Relaxed surfaces of TiW2O6 (P21/c)

Miller indices refer to the conventional cell with roughly a = 7.4 Å, b = 4.8 Å, c = 5.5 Å, beta = 98.8°. A slab's termination, or an adsorbate's site, needn't be the most stable one. Unless it was free, the lattice is the bulk crystal's, which may come from another functional.

A (11-1) slab (48 O, 8 Ti and 16 W atoms), relaxed in r2SCAN:
72
Lattice="7.4002 0 0 -4.0219 7.8217 0 0 0 28.0335" pbc="T T F"
O -1.484 5.263 7.253
O 3.646 0.054 7.526
O 4.89 2.692 7.546
Ti 4.262 1.374 8.556
O 6.221 0.554 8.727
W -1.076 6.459 8.712
O 2.295 2.227 8.768
W -1.853 4.098 8.77
O 0.799 5.817 8.82
O -2.872 7.331 8.789
O -0.024 3.256 8.855
O 3.686 4.698 8.896
W 2.699 6.429 8.958
Ti 0.542 1.371 9.19
W 1.778 4.111 9.165
O 3.608 0.031 10.161
O 4.893 2.7 10.201
O -1.4 5.313 10.343
O 2.793 6.57 10.804
O 0.51 1.392 10.992
O 1.79 4.094 11.004
Ti 4.837 2.709 12.034
W -0.427 7.806 12.078
O 5.456 0.829 12.216
O 2.994 1.933 12.238
O -2.323 7.18 12.243
O -0.726 3.495 12.326
O 4.217 4.586 12.304
W -1.319 5.449 12.253
O 0.577 6.08 12.294
W 2.423 5.461 12.429
W 3.233 7.803 12.351
Ti 1.139 2.723 12.572
O 0.503 1.357 13.714
O 1.746 4.034 13.695
O 2.882 6.672 13.945
O 3.66 0.091 14.089
O 4.796 2.729 14.339
O -1.361 5.406 14.32
Ti -1.996 4.04 15.461
W 4.119 1.302 15.604
O 5.966 0.682 15.74
O 2.325 2.176 15.73
O -0.131 3.268 15.707
W -0.712 6.782 15.683
W 0.462 1.314 15.78
O 3.549 4.83 15.795
O 1.086 5.934 15.817
O -2.556 7.404 15.791
Ti 1.706 4.054 16
W 2.948 6.778 15.956
O 4.752 2.669 17.029
O -1.367 5.371 17.042
O 3.75 0.193 17.23
O 0.542 1.45 17.691
O 1.65 4.063 17.832
O 2.934 6.732 17.873
Ti -1.4 5.392 18.843
W 4.764 2.652 18.869
W 3.843 0.334 19.075
O 2.856 2.065 19.138
O 5.744 0.946 19.214
O -0.834 3.507 19.178
O -2.007 7.253 19.245
W 0.219 0.304 19.322
W 0.996 2.665 19.263
O 4.247 4.536 19.265
O 0.321 6.208 19.307
Ti 2.281 5.389 19.478
O 1.653 4.07 20.487
O 2.896 6.709 20.508
O 0.627 1.5 20.781
